Relaxed structures: I41/a ZrGeO4(001) on Pmc21 ScAlN2(010) [wurtzite (10-10)]

3 cells of ZrGeO4(001) on 4 of ScAlN2(010), with [110] along [100]; the film is strained by −3.5% and −4.5% in the plane and +3.9% along its normal. The learned potential PET-MAD placed the film on the substrate, for up to three pairs of terminations. DFT then relaxed up to 6 Å on each side of the interface, with the rest of the substrate held and the rest of the film rigid, and the same atoms of each slab alone.

The interface (32 Al, 21 Ge, 64 N, 84 O, 32 Sc and 21 Zr atoms), relaxed in r2SCAN+rVV10:
254
Lattice="-6.6435 0 0 -3.3217 -9.8678 0 0 0 56" pbc="T T F"
Sc -6.649 -4.965 6.836
Sc -3.327 -4.965 6.836
Sc -6.649 -0.031 6.836
Sc -3.327 -0.031 6.836
N -6.65 -7.006 6.861
N -3.328 -7.006 6.861
N -6.65 -2.072 6.861
N -3.328 -2.072 6.861
Al -8.311 -7.435 7.698
Al -4.989 -7.435 7.698
Al -4.989 -2.501 7.698
Al -1.668 -2.501 7.698
N -8.311 -9.357 7.843
N -4.989 -9.357 7.843
N -4.989 -4.423 7.843
N -1.667 -4.423 7.843
N -8.31 -6.898 9.512
N -4.988 -6.898 9.512
N -4.988 -1.964 9.512
N -1.666 -1.964 9.512
Al -8.309 -5.023 9.632
Al -4.988 -5.023 9.632
Al -4.988 -0.09 9.632
Al -1.666 -0.09 9.632
N -6.648 -9.559 10.537
N -3.326 -9.559 10.537
N -6.648 -4.625 10.537
N -3.326 -4.625 10.537
Sc -6.647 -7.395 10.584
Sc -3.325 -7.395 10.584
Sc -6.647 -2.461 10.584
Sc -3.325 -2.461 10.584
Sc -6.644 -9.865 12.654
Sc -3.322 -9.865 12.654
N -6.644 -7.093 12.701
N -3.322 -7.093 12.701
Sc -6.644 -4.931 12.654
Sc -3.322 -4.931 12.654
N -6.644 -2.159 12.701
N -3.322 -2.159 12.701
Al -8.304 -7.493 13.629
Al -4.983 -7.493 13.629
Al -4.983 -2.559 13.629
Al -1.661 -2.559 13.629
N -8.304 -9.371 13.748
N -4.983 -9.371 13.748
N -4.983 -4.437 13.748
N -1.661 -4.437 13.748
N -8.304 -6.904 15.4
N -4.983 -6.904 15.4
N -4.983 -1.97 15.4
N -1.661 -1.97 15.4
Al -8.304 -5.026 15.519
Al -4.983 -5.026 15.519
Al -4.983 -0.092 15.519
Al -1.661 -0.092 15.519
N -6.644 -9.56 16.446
N -3.322 -9.56 16.446
N -6.644 -4.626 16.446
N -3.322 -4.626 16.446
Sc -6.644 -7.398 16.494
Sc -3.322 -7.398 16.494
Sc -6.644 -2.464 16.494
Sc -3.322 -2.464 16.494
Sc -6.644 -9.865 18.569
Sc -3.322 -9.865 18.569
N -6.644 -7.093 18.617
N -3.322 -7.093 18.617
Sc -6.644 -4.931 18.569
Sc -3.322 -4.931 18.569
N -6.644 -2.159 18.617
N -3.322 -2.159 18.617
Al -8.304 -7.493 19.544
Al -4.983 -7.493 19.544
Al -4.983 -2.559 19.544
Al -1.661 -2.559 19.544
N -8.304 -9.371 19.663
N -4.983 -9.371 19.663
N -4.983 -4.437 19.663
N -1.661 -4.437 19.663
N -8.304 -6.904 21.315
N -4.983 -6.904 21.315
N -4.983 -1.97 21.315
N -1.661 -1.97 21.315
Al -8.304 -5.026 21.434
Al -4.983 -5.026 21.434
Al -4.983 -0.092 21.434
Al -1.661 -0.092 21.434
N -6.644 -9.56 22.361
N -3.322 -9.56 22.361
Sc -6.644 -7.398 22.409
Sc -3.322 -7.398 22.409
N -6.644 -4.626 22.361
N -3.322 -4.626 22.361
Sc -6.644 -2.464 22.409
Sc -3.322 -2.464 22.409
Sc -6.642 -4.955 24.448
Sc -3.317 -4.952 24.448
Sc -6.641 -9.848 24.498
Sc -3.319 -9.848 24.495
N -6.641 -7.136 24.527
N -3.318 -7.136 24.521
N -6.641 -2.103 24.529
N -3.318 -2.104 24.535
N -4.98 -4.389 25.448
Al -8.306 -7.534 25.463
Al -4.975 -7.536 25.456
N -1.657 -4.39 25.456
Al -4.984 -2.512 25.455
Al -1.653 -2.512 25.46
N -8.302 -9.41 25.635
N -4.979 -9.412 25.635
N -8.316 -6.903 27.196
N -4.965 -6.903 27.186
Al -8.296 -4.992 27.204
Al -4.984 -4.992 27.194
N -4.994 -1.996 27.293
N -1.641 -1.996 27.302
Al -4.991 -0.091 27.424
Al -1.645 -0.091 27.425
N -6.635 -4.707 28.036
N -3.323 -4.718 28.041
N -6.64 -9.46 28.337
Sc -6.636 -7.037 28.314
Sc -3.326 -6.956 28.348
Sc -3.321 -2.66 28.321
N -3.318 -9.486 28.401
Sc -6.634 -2.674 28.366
Ge -6.643 -9.622 30.174
O -3.353 -1.794 30.196
O -6.61 -7.506 30.305
Zr -3.321 -9.578 30.431
O -3.422 -7.362 30.424
O -6.544 -1.923 30.356
O -6.835 -4.625 30.996
O -3.145 -4.564 31.009
O -5.181 -9.666 31.155
O -8.104 -9.576 31.156
Ge -3.328 -6.152 31.689
Ge -6.641 -3.053 31.695
Zr -6.669 -6.384 31.901
Zr -3.296 -2.8 31.902
O -8.571 -6.576 32.663
O -4.779 -6.058 32.675
O -5.184 -3.124 32.673
O -1.396 -2.604 32.657
O -3.546 -8.248 33.637
O -6.551 -7.807 33.58
O -3.416 -1.38 33.578
O -6.422 -0.94 33.631
O -6.835 -4.93 33.71
O -3.13 -4.24 33.709
Ge -5.026 -7.903 34.468
Zr -4.982 -4.591 34.548
Ge -4.942 -1.278 34.466
Zr -8.431 -7.866 34.555
Ge -1.661 -4.589 34.567
Zr -1.536 -1.312 34.555
O -8.01 -9.696 35.413
O -5.279 -9.353 35.416
O -4.731 -6.45 35.408
O -5.235 -2.73 35.406
O -8.626 -6.044 35.471
O -1.34 -3.133 35.471
O -3.023 -8.07 36.385
O -6.943 -7.687 36.383
O -6.345 -4.781 36.385
O -3.621 -4.398 36.383
O -3.023 -1.492 36.385
O -6.943 -1.109 36.383
Zr -6.644 -9.523 37.293
Ge -3.323 -9.524 37.295
Ge -6.645 -6.234 37.295
Zr -3.323 -6.234 37.293
Zr -6.644 -2.945 37.293
Ge -3.323 -2.945 37.295
O -8.504 -9.829 38.192
O -4.786 -9.226 38.193
O -5.182 -6.54 38.192
O -8.108 -5.936 38.193
O -1.86 -3.25 38.192
O -4.786 -2.647 38.193
O -6.843 -8.183 39.127
O -3.126 -7.58 39.126
O -3.521 -4.894 39.127
O -6.448 -4.291 39.126
O -6.843 -1.605 39.127
O -3.126 -1.001 39.126
Ge -8.306 -7.88 40.025
Zr -4.984 -7.88 40.027
Ge -4.984 -4.59 40.025
Zr -1.662 -4.59 40.027
Zr -4.984 -1.301 40.027
Ge -1.663 -1.301 40.025
O -4.686 -9.716 40.937
O -8.602 -9.333 40.937
O -8.008 -6.426 40.937
O -5.28 -6.043 40.937
O -4.686 -3.137 40.937
O -1.959 -2.754 40.937
O -6.345 -8.07 41.865
O -3.621 -7.687 41.863
O -3.023 -4.781 41.865
O -6.943 -4.398 41.863
O -6.345 -1.492 41.865
O -3.621 -1.109 41.863
Ge -6.645 -9.524 42.776
Zr -3.323 -9.523 42.773
Zr -6.644 -6.234 42.773
Ge -3.323 -6.234 42.776
Ge -6.645 -2.945 42.776
Zr -3.323 -2.945 42.773
O -5.182 -9.829 43.673
O -8.108 -9.226 43.674
O -8.504 -6.54 43.673
O -4.786 -5.936 43.674
O -5.182 -3.25 43.673
O -1.464 -2.647 43.674
O -3.515 -8.183 44.615
O -6.457 -7.579 44.614
O -6.837 -4.894 44.615
O -3.136 -4.29 44.614
O -3.515 -1.604 44.615
O -6.457 -1.001 44.614
Zr -8.307 -7.883 45.51
Ge -4.987 -7.883 45.5
Zr -4.985 -4.594 45.51
Ge -1.665 -4.594 45.5
Ge -4.987 -1.304 45.5
Zr -1.664 -1.305 45.51
O -7.991 -9.707 46.383
O -5.307 -9.348 46.38
O -4.669 -6.418 46.383
O -8.628 -6.058 46.38
O -1.348 -3.129 46.383
O -5.307 -2.769 46.38
O -3.088 -8.101 47.407
O -6.888 -7.664 47.406
O -6.41 -4.811 47.407
O -3.566 -4.375 47.406
O -3.088 -1.522 47.407
O -6.888 -1.086 47.406
Zr -6.649 -9.528 48.177
Zr -3.327 -6.238 48.177
Zr -6.649 -2.949 48.177
Ge -3.327 -9.527 48.416
Ge -6.649 -6.238 48.416
Ge -3.327 -2.949 48.416
O -8.405 -9.652 49.2
O -4.893 -9.403 49.2
O -5.083 -6.363 49.2
O -8.214 -6.114 49.2
O -1.761 -3.074 49.2
O -4.892 -2.825 49.2

The strained slab of I41/a ZrGeO4(001) alone (21 Ge, 84 O and 21 Zr atoms), relaxed in r2SCAN+rVV10:
126
Lattice="-6.6435 0 0 -3.3217 -9.8678 0 0 0 32" pbc="T T F"
O -6.511 -7.973 6.82
O -3.45 -7.785 6.82
O -3.189 -4.684 6.82
O -6.772 -4.496 6.82
O -6.511 -1.394 6.82
O -3.45 -1.207 6.82
Ge -6.642 -9.524 7.621
Ge -3.32 -6.234 7.621
Ge -6.642 -2.945 7.621
Zr -3.32 -9.524 7.847
Zr -6.642 -6.234 7.847
Zr -3.32 -2.945 7.847
O -5.201 -9.749 8.619
O -8.083 -9.298 8.619
O -8.522 -6.46 8.619
O -4.761 -6.009 8.619
O -5.201 -3.171 8.619
O -1.439 -2.72 8.619
O -3.494 -8.188 9.648
O -6.468 -7.57 9.647
O -6.816 -4.899 9.648
O -3.146 -4.28 9.647
O -3.494 -1.61 9.648
O -6.468 -0.991 9.647
Zr -8.303 -7.878 10.521
Ge -4.981 -7.878 10.502
Zr -4.981 -4.589 10.521
Ge -1.659 -4.589 10.502
Ge -4.981 -1.3 10.502
Zr -1.659 -1.3 10.521
O -8.001 -9.715 11.417
O -5.281 -9.331 11.417
O -4.68 -6.426 11.417
O -8.603 -6.041 11.417
O -1.358 -3.136 11.417
O -5.281 -2.752 11.417
O -3.02 -8.07 12.359
O -6.94 -7.687 12.357
O -6.342 -4.78 12.359
O -3.619 -4.398 12.357
O -3.02 -1.491 12.359
O -6.94 -1.108 12.357
Zr -6.642 -9.523 13.267
Ge -3.32 -9.523 13.27
Ge -6.642 -6.234 13.27
Zr -3.32 -6.233 13.267
Zr -6.642 -2.944 13.267
Ge -3.32 -2.945 13.27
O -8.501 -9.829 14.166
O -4.784 -9.225 14.168
O -5.179 -6.539 14.166
O -8.105 -5.936 14.168
O -1.858 -3.25 14.166
O -4.784 -2.647 14.168
O -6.84 -8.183 15.101
O -3.123 -7.58 15.1
O -3.519 -4.894 15.101
O -6.445 -4.29 15.1
O -6.84 -1.604 15.101
O -3.123 -1.001 15.1
Ge -8.303 -7.879 15.999
Zr -4.981 -7.879 16.002
Ge -4.982 -4.59 15.999
Zr -1.659 -4.59 16.002
Zr -4.981 -1.3 16.002
Ge -1.66 -1.301 15.999
O -4.683 -9.715 16.911
O -8.599 -9.332 16.911
O -8.005 -6.426 16.911
O -5.278 -6.043 16.911
O -4.683 -3.137 16.911
O -1.956 -2.754 16.911
O -6.342 -8.07 17.84
O -3.619 -7.687 17.837
O -3.02 -4.78 17.84
O -6.94 -4.398 17.837
O -6.342 -1.491 17.84
O -3.619 -1.108 17.837
Zr -3.32 -9.523 18.748
Zr -6.642 -6.233 18.748
Zr -3.32 -2.944 18.748
Ge -6.642 -9.523 18.75
Ge -3.32 -6.234 18.75
Ge -6.642 -2.945 18.75
O -5.179 -9.829 19.647
O -8.105 -9.225 19.648
O -8.501 -6.539 19.647
O -4.784 -5.936 19.648
O -5.179 -3.25 19.647
O -1.462 -2.647 19.648
O -3.512 -8.182 20.589
O -6.455 -7.579 20.589
O -6.834 -4.893 20.589
O -3.133 -4.29 20.589
O -3.512 -1.604 20.589
O -6.455 -1 20.589
Zr -8.304 -7.883 21.484
Ge -4.984 -7.882 21.475
Zr -4.983 -4.593 21.484
Ge -1.662 -4.593 21.475
Ge -4.984 -1.304 21.475
Zr -1.661 -1.304 21.484
O -7.988 -9.707 22.357
O -5.304 -9.347 22.354
O -4.667 -6.417 22.357
O -8.626 -6.058 22.354
O -1.345 -3.128 22.357
O -5.304 -2.769 22.354
O -3.085 -8.1 23.381
O -6.885 -7.664 23.38
O -6.407 -4.811 23.381
O -3.564 -4.375 23.38
O -3.085 -1.522 23.381
O -6.885 -1.085 23.38
Zr -6.646 -9.527 24.151
Zr -3.324 -6.238 24.151
Zr -6.646 -2.949 24.151
Ge -3.324 -9.527 24.39
Ge -6.646 -6.237 24.39
Ge -3.324 -2.948 24.39
O -8.402 -9.652 25.174
O -4.89 -9.403 25.174
O -5.08 -6.363 25.174
O -8.212 -6.114 25.174
O -1.759 -3.074 25.174
O -4.89 -2.824 25.174
